Relaxed structures: In0.125Ga0.875As0.8125P0.1875/In0.4375Al0.5625P on GaAs(001)

Each layer is strained to the substrate's lattice, and an alloy is one quasirandom cell.

A superlattice of the two layers (Al14As19Ga20In14P29), relaxed in r2SCAN:
96
Lattice="7.9917 0 0 0 7.9917 0 0 0 33.9133" pbc="T T T"
Ga 3.99 4.032 0.715
Ga 0.003 4.051 0.664
In 0.05 7.948 0.707
Ga 3.943 7.956 0.753
As 1.991 4.008 2.132
As 6.001 4.125 2.09
As 5.907 7.871 2.153
P 2.086 7.979 2.216
Ga 2.017 1.969 3.532
In 5.993 2.012 3.572
Ga 2.054 6.02 3.575
Ga 5.938 5.992 3.654
As 0.113 1.981 5.049
As 0.022 6.009 4.982
P 3.973 5.997 5.001
As 3.897 1.995 5.064
Ga 0.034 4.011 6.4
Ga 3.972 4.053 6.365
Ga 3.937 7.936 6.415
Ga 0.066 7.975 6.448
As 2.02 4.016 7.804
As 5.981 4.003 7.771
P 2.006 7.974 7.817
As 5.992 7.985 7.792
Ga 2.017 1.965 9.158
Ga 5.979 2.003 9.2
Ga 2.008 6.031 9.168
Ga 5.984 5.989 9.21
As 3.98 1.979 10.625
As 0.019 2.067 10.576
As 0.027 5.931 10.562
As 3.967 6.013 10.609
Ga 3.969 4.006 12
Ga 0.043 4.016 12.052
In 0.068 7.98 12.132
Ga 3.938 7.981 12.065
As 5.97 4.084 13.387
As 2.043 3.996 13.506
As 5.871 7.908 13.5
P 2.136 7.986 13.594
Ga 2.086 1.965 14.922
Ga 2.106 6.019 14.94
Ga 5.889 5.972 14.934
In 5.934 2.029 14.958
As 7.982 5.998 16.187
As 0.117 1.987 16.325
P 4.009 5.984 16.413
As 3.899 1.996 16.557
Al 3.986 4.072 17.847
In 0.008 4.04 17.871
Al 3.997 7.906 17.867
In 7.984 7.941 17.888
P 5.877 4.004 19.282
P 2.114 4.12 19.262
P 2.101 7.866 19.284
P 5.885 7.978 19.327
Al 5.937 2.015 20.622
Al 5.946 5.972 20.634
In 2.057 2.01 20.662
Al 2.044 5.978 20.684
P 7.977 5.893 21.898
P 7.873 2.096 21.983
P 4.01 5.99 22.036
P 4.123 1.996 22.137
Al 4.027 4.023 23.389
Al 7.95 4.023 23.366
Al 4.032 7.96 23.389
In 7.946 7.963 23.375
P 1.999 3.994 24.628
P 2.101 0.003 24.718
P 5.98 4.105 24.749
P 5.877 7.885 24.841
In 2.057 2.022 26.222
In 5.94 2.02 26.216
In 2.053 5.971 26.22
Al 5.946 5.975 26.217
P 7.882 5.989 27.538
P 7.99 2.001 27.656
P 4.116 5.98 27.738
P 4.004 2.004 27.854
Al 4.033 4.023 29.11
In 7.932 4.031 29.124
Al 4.032 7.96 29.115
In 7.943 7.954 29.114
P 2.101 4.107 30.442
P 2.093 7.884 30.469
P 5.885 0.002 30.616
P 5.864 3.995 30.611
In 2.044 2.017 31.866
Al 5.936 2.005 31.938
Al 2.045 5.978 31.855
Al 5.933 5.989 31.919
P 0.021 5.911 33.106
P 7.907 2.089 33.247
P 3.958 6.003 33.273
P 4.068 1.989 33.394
